Relaxed point defects in Y2MoO6 (C2/c)

Each is one defect in a periodic cell, named by the atoms that it adds and removes. Nearby atoms may have rearranged, and its site needn't be the most stable one. Unless it was free, the lattice is the bulk crystal's, which may come from another functional.

Cr in place of one Y atom (CrMo8O48Y15, charge +3), loosely relaxed in r2SCAN:
72
Lattice="6.4942 5.5163 5.0859 -6.4942 5.5163 -5.0859 -3.3938 0 10.1535" pbc="T T T"
Y -4.357 4.134 -3.02
O -5.87 5.148 -1.949
O -3.211 6.009 -1.86
O -3.139 3.159 -1.086
O -1.571 7.881 -0.687
Y -5.258 6.706 -0.585
O -0.883 2.241 0.02
O -1.301 4.998 0.112
Mo -2.743 4.019 0.444
O -6.855 5.702 0.495
O -4.152 5.048 0.689
Cr -0.427 1.228 1.268
Y -0.425 7.032 1.268
O -4.202 7.782 1.29
O -2.508 3.211 2.024
Y -6.164 4.232 2.035
Mo 1.893 4.021 2.092
O -1.898 8.514 2.077
O 0.45 4.998 2.423
O 0.028 2.239 2.518
O -2.201 5.93 2.589
Mo -3.516 7.118 2.844
O -7.718 5.349 3.14
O -4.945 6.121 3.248
O 0.719 7.881 3.222
O 2.29 3.158 3.621
O -5.089 3.231 3.946
Y -1.374 4.102 3.852
Y -1.203 9.751 3.86
O 2.36 6.007 4.393
O -3.175 7.986 4.396
O 5.023 5.148 4.484
Y -6.939 6.916 4.458
O -2.775 2.636 4.717
Mo 0.958 7.037 4.799
O -0.38 5.868 5.014
O -3.087 5.161 5.15
Mo -4.396 3.979 5.464
O -0.626 8.415 5.541
O -0.137 3.136 5.639
Y 3.51 4.138 5.558
O -8.95 5.958 5.723
O -5.857 4.978 5.783
Y -2.121 1.213 6.344
Y -2.122 7.001 6.343
O 1.697 7.816 6.274
O -5.94 7.816 6.413
O 1.612 4.979 6.906
O 4.703 5.955 6.967
O -4.108 3.137 7.051
O -3.618 8.415 7.146
Mo 0.151 3.98 7.225
O -1.158 5.163 7.539
O -3.866 5.869 7.673
Mo -5.203 7.039 7.889
O -1.472 2.637 7.972
Y 2.695 6.915 8.228
O -1.069 7.986 8.291
O 0.843 3.232 8.743
Y -2.871 4.105 8.837
Y -3.041 9.748 8.827
O 0.7 6.121 9.439
O 3.473 5.35 9.55
Mo -0.728 7.119 9.844
O -2.045 5.932 10.099
O -2.345 8.515 10.612
O -1.736 3.212 10.665
Y 1.919 4.232 10.652
O -0.042 7.781 11.398
O -0.091 5.048 11.999
O 2.611 5.702 12.193
Y 1.014 6.707 13.275

Cr in place of one Y atom (CrMo8O48Y15, charge -1, atomic moments summing to 1.8 μB), loosely relaxed in r2SCAN:
72
Lattice="6.4942 5.5163 5.0859 -6.4942 5.5163 -5.0859 -3.3938 0 10.1535" pbc="T T T"
Y -4.399 4.222 -3.102
O -5.879 5.497 -2.043
O -3.039 5.87 -1.952
O -3.421 3.187 -1.138
Cr -5.714 6.962 -0.752
O -1.561 7.914 -0.703
O -1.04 2.583 -0.472
O -1.288 5.142 0.07
Mo -2.639 3.984 0.316
O -6.79 5.89 0.309
O -4.042 4.971 0.737
Y -0.428 1.202 1.216
Y -0.437 7.008 1.275
O -4.279 7.891 1.449
O -2.345 3.109 1.855
Y -6.011 4.282 1.881
O -1.891 8.46 2.078
Mo 1.785 3.884 2.283
O 0.475 5.08 2.485
O -2.193 5.914 2.578
O -7.661 5.312 2.868
Mo -3.512 7.102 2.858
O -0.016 2.528 3.039
O 0.633 7.993 3.121
O -4.94 6.085 3.259
O 2.291 2.988 3.778
O -5.017 3.284 3.817
Y -1.247 9.86 3.765
Y -1.302 4.137 3.858
O 2.426 5.998 4.363
O -3.2 7.975 4.401
Y -6.928 6.774 4.453
O -2.758 2.638 4.661
O 5.147 5.275 4.684
Mo 1.005 7.156 4.737
O -0.388 5.968 4.986
O -3.046 5.205 5.134
Mo -4.319 3.971 5.358
O -8.523 5.677 5.469
O -0.656 8.569 5.509
O -0.15 3.116 5.686
Y 3.499 4.231 5.668
O -5.797 4.905 5.73
Y -2.168 1.219 6.346
Y -2.033 7.026 6.343
O -5.875 7.731 6.392
O 1.64 7.758 6.351
O -4.051 3.099 6.917
O 1.584 4.982 6.967
O 4.303 5.724 7.198
O -3.554 8.435 7.169
Mo 0.154 3.936 7.29
O -1.171 5.126 7.533
O -3.748 5.883 7.68
Mo -5.138 7.008 7.898
O -1.505 2.567 8.044
Y 2.703 6.811 8.213
O -1.016 7.923 8.309
O 0.764 3.279 8.891
Y -2.952 4.021 8.865
Y -2.951 9.822 8.859
O 0.721 6.117 9.527
O 3.466 5.314 9.753
Mo -0.758 7.068 9.875
O -2.012 5.823 10.124
O -2.347 8.414 10.552
Y 1.878 4.203 10.763
O -1.947 3.014 10.898
O -0.091 7.753 11.434
O -0.143 4.824 12.087
O 2.562 5.719 12.292
Y 0.949 6.766 13.341

Cr in place of one Y atom (CrMo8O48Y15, charge +2, atomic moments summing to 0.9 μB), loosely relaxed in r2SCAN:
72
Lattice="6.4942 5.5163 5.0859 -6.4942 5.5163 -5.0859 -3.3938 0 10.1535" pbc="T T T"
Y -4.367 4.159 -3.058
O -5.941 5.194 -2.066
O -3.24 6.04 -1.882
O -3.153 3.199 -1.149
Y -5.288 6.735 -0.661
O -1.57 7.901 -0.693
O -0.919 2.326 -0.026
O -1.318 5.066 0.106
Mo -2.709 4.004 0.411
O -6.849 5.694 0.456
O -4.144 5.011 0.635
Cr -0.426 1.171 1.267
Y -0.425 7.042 1.267
O -4.179 7.753 1.277
O -2.543 3.232 2.017
Y -6.136 4.23 2.005
Mo 1.858 4.004 2.124
O -1.893 8.513 2.083
O 0.467 5.066 2.429
O 0.069 2.326 2.56
O -2.184 5.922 2.599
Mo -3.516 7.093 2.837
O -7.7 5.334 3.095
O -4.941 6.093 3.23
O 0.718 7.901 3.228
O 2.303 3.199 3.683
Y -1.313 4.034 3.797
Y -1.224 9.769 3.847
O -5.061 3.225 3.925
O 2.389 6.04 4.416
O -3.195 7.972 4.391
Y -6.975 6.902 4.474
O 5.092 5.195 4.603
O -2.749 2.618 4.706
Mo 0.95 7.037 4.795
O -0.367 5.848 5.005
O -3.071 5.153 5.145
Mo -4.374 3.971 5.444
O -0.64 8.408 5.525
Y 3.517 4.16 5.592
O -0.14 3.118 5.663
O -8.862 6.014 5.658
O -5.85 4.953 5.769
Y -2.122 1.196 6.344
Y -2.122 6.988 6.344
O 1.664 7.795 6.289
O -5.909 7.795 6.398
O 1.606 4.953 6.919
O -4.104 3.118 7.026
O 4.617 6.014 7.03
Mo 0.13 3.971 7.245
O -3.604 8.407 7.164
O -1.173 5.154 7.544
O -3.878 5.848 7.683
Mo -5.195 7.037 7.893
O -1.497 2.619 7.982
Y 2.73 6.901 8.214
O -1.05 7.971 8.297
O 0.815 3.226 8.764
Y -3.02 9.768 8.842
Y -2.931 4.035 8.891
O 0.696 6.093 9.458
O 3.455 5.334 9.594
Mo -0.729 7.093 9.851
O -2.06 5.923 10.09
O -2.351 8.512 10.605
O -1.7 3.232 10.672
Y 1.891 4.23 10.683
O -0.065 7.753 11.412
O -0.1 5.011 12.054
O 2.604 5.693 12.232
Y 1.044 6.735 13.35

Cr in place of one Y atom (CrMo8O48Y15, charge +1, atomic moments summing to 1.8 μB), loosely relaxed in r2SCAN:
72
Lattice="6.4942 5.5163 5.0859 -6.4942 5.5163 -5.0859 -3.3938 0 10.1535" pbc="T T T"
Y -4.352 4.163 -3.227
O -5.992 5.213 -2.184
O -3.58 6.228 -1.699
O -3.306 3.303 -1.245
Cr -5.459 6.492 -1.02
O -1.609 7.935 -0.635
O -1.03 2.57 -0.46
O -1.348 5.148 0.08
O -6.521 5.859 0.231
Mo -2.602 3.909 0.332
O -4.009 4.831 0.844
Y -0.471 1.161 1.195
Y -0.431 6.97 1.28
O -4.195 7.792 1.377
O -2.189 3 1.874
Y -5.99 4.24 1.929
Mo 1.938 4.068 2.147
O -1.855 8.419 2.079
O 0.476 5.039 2.49
O -2.174 5.872 2.638
O -7.622 5.36 2.814
Mo -3.501 7.07 2.839
O 0.665 7.925 3.215
O 0.145 2.221 3.25
O -4.931 6.094 3.306
O 2.473 3.351 3.654
O -4.997 3.306 3.82
Y -1.334 9.738 3.768
Y -1.245 4.021 3.869
O 2.401 6.079 4.332
O -3.185 8.02 4.382
Y -6.939 6.818 4.451
O -2.741 2.635 4.646
O 5.131 5.294 4.643
Mo 0.974 7.06 4.766
O -0.354 5.901 5.025
O -3.018 5.191 5.192
Mo -4.331 3.994 5.371
O -8.517 5.685 5.438
O -0.641 8.492 5.538
Y 3.532 4.193 5.671
O -5.804 4.949 5.777
O -0.313 3.186 5.872
Y -2.062 1.274 6.334
O 1.694 7.762 6.283
Y -2.13 7.069 6.354
O -5.999 7.832 6.469
O -4.051 3.1 6.912
O 1.53 4.975 6.937
O 4.275 5.658 7.192
O -3.656 8.401 7.224
Mo 0.063 4.051 7.374
O -1.266 5.245 7.61
O -4.136 5.851 7.738
Mo -5.372 7.082 7.995
O -1.55 2.621 8.107
Y 2.753 6.818 8.216
O -1.045 7.975 8.306
Y -2.93 9.855 8.844
O 0.739 3.314 8.904
Y -3.002 4.044 8.889
O 0.728 6.129 9.41
O 3.535 5.355 9.784
Mo -0.754 7.047 9.824
O -2.038 5.822 10.133
O -2.367 8.397 10.559
Y 1.924 4.242 10.746
O -1.969 3.029 10.926
O -0.039 7.783 11.327
O -0.052 5.073 11.874
O 2.657 5.75 12.277
Y 1.04 6.814 13.258

Cr in place of one Y atom (CrMo8O48Y15, atomic moments summing to 2.7 μB), loosely relaxed in r2SCAN:
72
Lattice="6.4942 5.5163 5.0859 -6.4942 5.5163 -5.0859 -3.3938 0 10.1535" pbc="T T T"
Y -4.348 4.202 -3.186
O -5.952 5.245 -2.106
O -3.33 6.114 -1.863
O -3.317 3.266 -1.24
Cr -5.437 6.522 -0.845
O -1.526 7.931 -0.663
O -1.044 2.587 -0.424
O -1.359 5.162 0.049
Mo -2.647 3.958 0.31
O -6.738 5.842 0.289
O -4.097 4.94 0.661
Y -0.424 1.192 1.263
Y -0.43 6.98 1.273
O -4.192 7.783 1.338
O -2.296 3.088 1.866
Y -6.035 4.282 1.893
O -1.854 8.434 2.09
Mo 1.875 3.95 2.228
O 0.471 5.028 2.497
O -2.187 5.863 2.589
Mo -3.499 7.069 2.819
O -7.651 5.344 2.869
O 0.199 2.351 3.182
O 0.676 7.899 3.205
O -4.942 6.094 3.257
O 2.536 3.263 3.72
O -5.005 3.307 3.807
Y -1.222 3.976 3.847
Y -1.331 9.806 3.797
O 2.392 6.063 4.377
O -3.191 7.993 4.364
Y -6.945 6.817 4.465
O -2.755 2.617 4.646
O 5.135 5.302 4.674
Mo 0.958 7.064 4.771
O -0.356 5.888 5.024
O -3.015 5.185 5.151
Mo -4.319 3.985 5.357
O -8.522 5.693 5.469
O -0.641 8.472 5.515
Y 3.544 4.201 5.683
O -5.789 4.945 5.751
O -0.293 3.172 5.861
Y -2.095 1.25 6.342
Y -2.132 7.049 6.347
O 1.681 7.798 6.276
O -5.914 7.819 6.415
O -4.055 3.107 6.913
O 1.541 4.975 6.947
O 4.282 5.704 7.212
O -3.585 8.45 7.184
Mo 0.071 4.036 7.365
O -1.242 5.231 7.603
O -3.952 5.878 7.685
Mo -5.255 7.068 7.943
O -1.548 2.618 8.098
Y 2.709 6.815 8.22
O -1.043 7.964 8.315
O 0.745 3.297 8.891
Y -3.001 4.035 8.89
Y -2.95 9.847 8.866
O 0.701 6.117 9.448
O 3.456 5.344 9.77
Mo -0.774 7.059 9.848
O -2.069 5.845 10.117
O -2.354 8.414 10.578
Y 1.871 4.246 10.768
O -1.937 3.009 10.898
O -0.056 7.769 11.367
O -0.139 4.993 11.943
O 2.607 5.747 12.294
Y 1.011 6.799 13.303

Cr in place of one Y atom (CrMo8O48Y15, charge +3), relaxed in HSE06:
72
Lattice="6.4942 5.5163 5.0859 -6.4942 5.5163 -5.0859 -3.3938 0 10.1535" pbc="T T T"
Y -4.365 4.119 -3.011
O -5.838 5.122 -1.904
O -3.189 6.019 -1.877
O -3.112 3.155 -1.072
O -1.573 7.873 -0.708
Y -5.247 6.686 -0.57
O -0.875 2.225 0.024
O -1.309 4.989 0.122
Mo -2.736 4.018 0.444
O -6.855 5.705 0.507
O -4.135 5.031 0.683
Cr -0.427 1.243 1.268
Y -0.426 7.046 1.268
O -4.169 7.768 1.285
O -2.508 3.218 2.014
Y -6.181 4.229 2.035
Mo 1.886 4.018 2.089
O -1.885 8.522 2.072
O 0.458 4.989 2.413
O 0.022 2.224 2.512
O -2.201 5.941 2.604
Mo -3.507 7.117 2.837
O -7.721 5.356 3.149
O -4.928 6.147 3.236
O 0.722 7.872 3.243
O 2.261 3.155 3.605
O -5.061 3.251 3.945
Y -1.381 4.111 3.862
Y -1.189 9.751 3.868
O 4.989 5.122 4.439
O 2.339 6.018 4.411
Y -6.941 6.936 4.444
O -3.182 7.987 4.372
O -2.756 2.638 4.713
Mo 0.953 7.036 4.808
O -0.378 5.881 5.006
O -3.094 5.161 5.162
Mo -4.394 3.989 5.459
Y 3.515 4.12 5.547
O -0.64 8.42 5.55
O -0.134 3.148 5.664
O -8.984 5.951 5.746
O -5.845 4.962 5.776
Y -2.123 1.219 6.344
Y -2.122 7.014 6.344
O 1.668 7.797 6.285
O -5.911 7.798 6.403
O 1.6 4.962 6.913
O 4.738 5.95 6.944
O -4.111 3.148 7.025
O -3.604 8.42 7.138
Mo 0.149 3.99 7.229
O -1.151 5.161 7.526
O -3.867 5.882 7.683
Mo -5.197 7.037 7.881
O -1.488 2.638 7.976
Y 2.698 6.935 8.244
O -1.063 7.987 8.316
O 0.816 3.252 8.744
Y -2.863 4.111 8.826
Y -3.055 9.75 8.819
O 3.476 5.356 9.539
O 0.683 6.147 9.451
Mo -0.737 7.117 9.852
O -2.044 5.941 10.085
O -2.36 8.522 10.617
O -1.736 3.217 10.674
Y 1.937 4.23 10.653
O -0.076 7.767 11.404
O -0.108 5.031 12.005
O 2.611 5.705 12.181
Y 1.003 6.686 13.259

Cr in place of one Y atom (CrMo8O48Y15, charge +2, atomic moments summing to 0.9 μB), loosely relaxed in HSE06:
72
Lattice="6.4942 5.5163 5.0859 -6.4942 5.5163 -5.0859 -3.3938 0 10.1535" pbc="T T T"
Y -4.376 4.146 -3.051
O -5.927 5.185 -2.05
O -3.218 6.05 -1.893
O -3.125 3.194 -1.134
Y -5.286 6.72 -0.661
O -1.569 7.9 -0.718
O -0.9 2.306 -0.027
O -1.322 5.058 0.12
Mo -2.705 4.006 0.41
O -6.847 5.693 0.461
O -4.13 4.998 0.624
Cr -0.426 1.181 1.266
Y -0.425 7.059 1.268
O -4.15 7.743 1.275
O -2.545 3.239 2
Y -6.151 4.227 2.005
Mo 1.854 4.005 2.125
O -1.88 8.522 2.076
O 0.472 5.058 2.415
O 0.049 2.306 2.56
O -2.188 5.933 2.607
Mo -3.509 7.092 2.83
O -7.7 5.338 3.099
O -4.923 6.113 3.219
O 0.718 7.899 3.253
O 2.274 3.194 3.669
Y -1.322 4.035 3.796
O -5.035 3.238 3.928
Y -1.218 9.773 3.85
O 2.368 6.049 4.429
O -3.2 7.967 4.366
Y -6.985 6.915 4.465
O 5.077 5.187 4.586
O -2.732 2.619 4.7
Mo 0.945 7.033 4.804
O -0.366 5.86 4.99
O -3.083 5.148 5.159
Mo -4.376 3.975 5.442
O -0.654 8.415 5.531
Y 3.525 4.145 5.585
O -0.137 3.126 5.682
O -8.889 6.018 5.669
O -5.84 4.935 5.764
Y -2.122 1.199 6.344
Y -2.122 6.998 6.344
O 1.633 7.778 6.299
O -5.878 7.779 6.39
O 1.595 4.935 6.924
O -4.108 3.126 7.006
O 4.644 6.018 7.02
Mo 0.131 3.975 7.247
O -3.591 8.415 7.158
O -1.161 5.148 7.529
O -3.878 5.861 7.698
Mo -5.189 7.033 7.885
O -1.513 2.619 7.987
Y 2.74 6.915 8.224
O -1.044 7.968 8.322
O 0.791 3.238 8.76
Y -3.027 9.773 8.838
Y -2.922 4.035 8.892
O 0.679 6.113 9.469
O 3.455 5.338 9.589
Mo -0.735 7.092 9.859
O -2.056 5.933 10.082
O -2.365 8.522 10.613
O -1.699 3.239 10.687
Y 1.906 4.227 10.683
O -0.095 7.743 11.414
O -0.115 4.997 12.064
O 2.602 5.693 12.228
Y 1.041 6.721 13.349

Cr in place of one Y atom (CrMo8O48Y15, charge +1, atomic moments summing to 1.8 μB), loosely relaxed in HSE06:
72
Lattice="6.4942 5.5163 5.0859 -6.4942 5.5163 -5.0859 -3.3938 0 10.1535" pbc="T T T"
Y -4.394 4.208 -3.124
O -6.006 5.286 -2.193
O -3.233 6.095 -1.893
O -3.138 3.246 -1.204
Y -5.289 6.768 -0.704
O -1.568 7.935 -0.711
O -0.936 2.382 -0.075
O -1.328 5.094 0.116
Mo -2.667 3.978 0.374
O -6.832 5.701 0.404
O -4.118 4.95 0.592
Cr -0.419 1.093 1.282
Y -0.425 7.053 1.267
O -4.142 7.74 1.281
O -2.544 3.216 1.974
Y -6.118 4.227 1.955
O -1.876 8.496 2.091
Mo 1.825 3.988 2.159
O 0.478 5.093 2.419
O 0.076 2.375 2.615
O -2.188 5.912 2.613
Mo -3.507 7.072 2.83
O -7.675 5.325 3.025
O -4.924 6.091 3.204
O 0.715 7.942 3.247
O 2.287 3.246 3.732
Y -1.288 3.983 3.76
Y -1.251 9.827 3.812
O -5.016 3.237 3.904
O 2.378 6.096 4.424
O -3.217 7.95 4.369
Y -7.009 6.873 4.482
O -2.725 2.605 4.695
O 5.148 5.274 4.712
Mo 0.929 7.053 4.788
O -0.363 5.86 4.969
O -3.076 5.142 5.166
Mo -4.358 3.96 5.423
O -0.663 8.422 5.505
O -8.77 5.923 5.574
O -0.144 3.112 5.698
Y 3.546 4.21 5.659
O -5.825 4.919 5.753
Y -2.121 1.176 6.344
Y -2.122 7.008 6.345
O 1.604 7.757 6.308
O -5.85 7.762 6.382
O 1.58 4.918 6.935
O -4.102 3.113 6.991
O 4.523 5.917 7.112
O -3.582 8.421 7.184
Mo 0.112 3.96 7.267
O -1.169 5.143 7.523
O -3.884 5.859 7.718
Mo -5.176 7.052 7.9
O -1.521 2.605 7.995
Y 2.767 6.873 8.206
O -1.027 7.949 8.319
O 0.771 3.236 8.785
Y -2.961 3.981 8.931
Y -2.994 9.827 8.875
O 0.681 6.09 9.483
O 3.433 5.324 9.663
Mo -0.736 7.071 9.857
O -2.055 5.912 10.078
O -2.37 8.497 10.599
O -1.701 3.217 10.719
Y 1.877 4.228 10.734
O -0.101 7.743 11.403
O -0.123 4.962 12.092
O 2.592 5.703 12.281
Y 1.05 6.769 13.397

Cr in place of one Y atom (CrMo8O48Y15, atomic moments summing to 2.7 μB), loosely relaxed in HSE06:
72
Lattice="6.4942 5.5163 5.0859 -6.4942 5.5163 -5.0859 -3.3938 0 10.1535" pbc="T T T"
Y -4.389 4.253 -3.178
O -6.083 5.307 -2.3
O -3.25 6.123 -1.898
O -3.187 3.279 -1.257
Y -5.277 6.797 -0.734
O -1.556 7.943 -0.709
O -1.016 2.467 -0.175
O -1.328 5.125 0.1
Mo -2.62 3.944 0.335
O -6.824 5.711 0.348
O -4.099 4.907 0.579
Cr -0.424 0.937 1.271
Y -0.425 7.044 1.267
O -4.142 7.743 1.285
O -2.52 3.198 1.945
Y -6.073 4.242 1.897
O -1.88 8.47 2.099
Mo 1.771 3.943 2.199
O 0.477 5.122 2.434
O -2.179 5.9 2.611
O 0.164 2.462 2.709
Mo -3.49 7.067 2.823
O -7.649 5.32 2.937
O -4.915 6.088 3.19
O 0.704 7.942 3.243
Y -1.266 3.954 3.742
O 2.335 3.278 3.792
Y -1.307 9.865 3.792
O -5.008 3.266 3.883
O 2.399 6.124 4.432
O -3.219 7.941 4.365
Y -6.962 6.845 4.464
O -2.729 2.6 4.689
O 5.231 5.309 4.835
Mo 0.924 7.06 4.781
O -0.358 5.861 4.964
O -3.052 5.15 5.165
Mo -4.328 3.957 5.408
O -8.573 5.851 5.495
O -0.67 8.43 5.487
O -0.158 3.101 5.714
Y 3.54 4.253 5.713
O -5.783 4.92 5.755
Y -2.122 1.166 6.344
Y -2.122 7.022 6.344
O 1.575 7.747 6.319
O -5.822 7.75 6.372
O 1.539 4.919 6.933
O -4.086 3.101 6.973
O 4.329 5.851 7.195
O -3.575 8.43 7.202
Mo 0.084 3.957 7.28
O -1.191 5.151 7.523
O -3.886 5.861 7.723
Mo -5.169 7.06 7.908
O -1.515 2.6 7.999
Y 2.717 6.845 8.225
O -1.025 7.941 8.324
O 0.764 3.266 8.805
Y -2.979 3.955 8.946
Y -2.938 9.865 8.897
O 0.671 6.087 9.498
O 3.404 5.32 9.751
Mo -0.753 7.067 9.865
O -2.064 5.9 10.078
O -2.365 8.47 10.589
O -1.725 3.197 10.742
Y 1.829 4.242 10.792
O -0.102 7.744 11.403
O -0.146 4.908 12.109
O 2.579 5.711 12.341
Y 1.033 6.799 13.423

Cr in place of one Y atom (CrMo8O48Y15, charge -1), loosely relaxed in HSE06:
72
Lattice="6.4942 5.5163 5.0859 -6.4942 5.5163 -5.0859 -3.3938 0 10.1535" pbc="T T T"
Y -4.385 4.232 -3.216
O -5.811 5.135 -1.987
O -3.134 6.021 -1.945
O -3.36 3.096 -1.141
O -1.61 7.872 -0.688
Y -5.096 6.602 -0.639
O -0.986 2.481 -0.322
O -1.267 5.038 0.139
Mo -2.545 3.784 0.334
O -6.776 5.752 0.392
O -4.049 4.907 0.67
Y -0.468 7.009 1.249
O -4.142 7.785 1.307
Cr -1.205 1.972 1.396
Y -5.978 4.271 1.881
O -1.873 8.55 2.083
O -2.576 3.173 2.166
Mo 1.797 3.987 2.17
O 0.476 5.118 2.446
O -2.148 5.977 2.658
O -0.114 2.524 2.753
Mo -3.484 7.115 2.844
O -7.626 5.326 2.898
O -4.887 6.125 3.231
O 0.608 7.852 3.2
O 2.273 3.169 3.686
Y -1.168 9.856 3.79
O -5.035 3.293 3.918
Y -1.319 4.048 3.866
O 4.959 5.162 4.442
O 2.314 6.021 4.401
O -3.205 7.983 4.394
Y -6.978 6.79 4.488
O -2.784 2.631 4.794
Mo 0.936 7.065 4.767
O -0.372 5.903 5.03
O -3.027 5.176 5.191
Mo -4.314 3.978 5.439
O -8.451 5.633 5.441
O -0.642 8.482 5.489
Y 3.523 4.275 5.664
O -0.178 3.142 5.77
O -5.718 5.003 5.752
O 1.582 7.719 6.325
Y -2.046 1.174 6.351
Y -2.091 7.061 6.356
O -5.84 7.807 6.396
O -4.139 3.176 7.04
O 1.552 4.943 6.975
O 4.287 6.04 7.031
O -3.556 8.46 7.208
Mo 0.102 3.977 7.32
O -1.185 5.17 7.569
O -3.798 5.916 7.716
Mo -5.138 7.068 7.889
O -1.51 2.613 8.028
Y 2.661 6.894 8.285
O -0.999 7.906 8.296
O 0.782 3.267 8.832
Y -2.939 4.043 8.884
Y -2.959 9.936 8.936
O 0.692 6.096 9.516
O 3.489 5.332 9.657
Mo -0.768 7.066 9.845
O -2.033 5.853 10.093
O -2.384 8.389 10.532
Y 1.927 4.234 10.737
O -1.818 3.157 10.779
O -0.088 7.778 11.362
O -0.151 4.96 12.04
O 2.615 5.765 12.218
Y 0.968 6.735 13.259
